Relaxed surfaces of Sc3Tl (Pm-3m)

Miller indices refer to the conventional cell with roughly a = 4.5 Å. A slab's termination, or an adsorbate's site, needn't be the most stable one. Unless it was free, the lattice is the bulk crystal's, which may come from another functional.

A (100) slab (6 Sc and 2 Tl atoms, net moment 3.4 μB), relaxed in RPBE with the first 4 atoms held:
8
Lattice="4.5934 0 0 0 4.5934 0 0 0 21.7901" pbc="T T F"
Sc 2.297 0 6.283
Sc 0 2.297 6.283
Tl 0 0 8.497
Sc 2.297 2.297 8.497
Sc 2.297 0 10.865
Sc 0 2.297 10.865
Tl 0 0 13.019
Sc 2.297 2.297 13.176

A (100) slab with N added as an adsorbate (1 N, 12 Sc and 4 Tl atoms, net moment 5.1 μB), relaxed in RPBE with the first 8 atoms held:
17
Lattice="4.5934 4.5934 0 -4.5934 4.5934 0 0 0 21.7901" pbc="T T F"
Sc -2.297 2.297 6.187
Sc 2.297 2.297 6.187
Tl 0 0 6.335
Tl 0 4.593 6.335
Sc 0 2.297 8.497
Sc -2.297 4.593 8.497
Sc 2.297 4.593 8.497
Sc 0 6.89 8.497
Sc -2.297 2.297 10.831
Tl 0 0 10.876
Sc 2.297 2.297 10.863
Tl 0 4.593 10.876
N -2.297 2.297 13.108
Sc -0.099 2.297 13.091
Sc -2.297 4.494 13.091
Sc 2.297 4.693 13.091
Sc 0.1 6.89 13.091

A (100) slab (12 Sc and 4 Tl atoms, net moment 6.6 μB), relaxed in RPBE with the first 8 atoms held:
16
Lattice="4.5934 4.5934 0 -4.5934 4.5934 0 0 0 21.7901" pbc="T T F"
Sc -2.297 2.297 6.187
Sc 2.297 2.297 6.187
Tl 0 0 6.335
Tl 0 4.593 6.335
Sc 0 2.297 8.497
Sc -2.297 4.593 8.497
Sc 2.297 4.593 8.497
Sc 0 6.89 8.497
Tl 0 0 10.842
Tl 0 4.593 10.842
Sc -2.297 2.297 10.87
Sc 2.297 2.297 10.872
Sc -0.005 2.297 13.068
Sc -2.297 4.589 13.068
Sc 2.297 4.598 13.068
Sc 0.005 6.89 13.068

A (100) slab (9 Sc and 3 Tl atoms, net moment 5.8 μB), relaxed in r2SCAN with the first 4 atoms held:
12
Lattice="4.5197 0 0 0 4.5197 0 0 0 26.1992" pbc="T T F"
Tl 0 0 11.97
Sc 2.26 2.26 11.97
Sc 2.26 0 14.23
Sc 0 2.26 14.23
Sc 2.26 2.26 7.324
Tl 0 0 7.571
Sc 2.26 0 9.668
Sc 0 2.26 9.668
Tl 0 0 16.516
Sc 2.26 2.26 16.52
Sc 2.26 0 18.692
Sc 0 2.26 18.692

A (111) slab (12 Sc and 4 Tl atoms, net moment 10 μB), relaxed in r2SCAN:
16
Lattice="6.3918 0 0 3.1959 5.5355 0 0 0 22.7283" pbc="T T F"
Sc 1.6 0.924 7.477
Sc 4.791 0.924 7.477
Sc 3.196 3.688 7.477
Tl 6.392 3.69 7.48
Tl 3.196 1.845 10.046
Sc 6.392 1.831 10.045
Sc 4.781 4.62 10.045
Sc 8.002 4.62 10.045
Tl 0 0 12.682
Sc 3.196 0.014 12.684
Sc 1.61 2.761 12.684
Sc 4.781 2.761 12.684
Tl 6.392 3.69 15.248
Sc 1.596 0.921 15.251
Sc 4.796 0.921 15.251
Sc 3.196 3.693 15.251

A (211) slab (18 Sc and 6 Tl atoms, net moment 12.3 μB), relaxed in r2SCAN with the first 8 atoms held:
24
Lattice="6.3918 0 0 0 7.8283 0 0 0 25.0484" pbc="T T F"
Sc 1.598 2.609 11.14
Sc 4.794 2.609 11.14
Tl 0 5.219 12.063
Sc 3.196 5.219 12.063
Sc 1.598 0 12.985
Sc 4.794 0 12.985
Sc 0 2.609 13.908
Tl 3.196 2.609 13.908
Sc 1.62 0.088 7.597
Sc 4.771 0.088 7.597
Sc 3.196 2.599 8.335
Tl 0 2.604 8.393
Sc 1.571 5.209 9.293
Sc 4.821 5.209 9.293
Sc 0 7.788 10.245
Tl 3.196 7.815 10.237
Sc 1.569 5.224 14.813
Sc 4.822 5.224 14.813
Tl 0 0.084 15.748
Sc 3.196 7.769 15.892
Sc 1.58 2.654 16.642
Sc 4.812 2.654 16.642
Tl 3.196 5.095 17.413
Sc 0 5.476 17.507

A (110) slab (12 Sc and 4 Tl atoms, net moment 6.6 μB), relaxed in r2SCAN with the first 8 atoms held:
16
Lattice="4.5197 0 0 0 6.3918 0 0 0 26.0857" pbc="T T F"
Sc 2.26 1.598 10.646
Sc 2.26 4.794 10.646
Tl 0 0 12.244
Sc 0 3.196 12.244
Sc 2.26 1.598 13.842
Sc 2.26 4.794 13.842
Sc 0 0 15.44
Tl 0 3.196 15.44
Sc 2.26 1.624 7.487
Sc 2.26 4.768 7.487
Tl 0 3.196 8.985
Sc 0 0 9.095
Sc 2.26 1.634 17.089
Sc 2.26 4.758 17.089
Tl 0 0 18.441
Sc 0 3.196 18.665
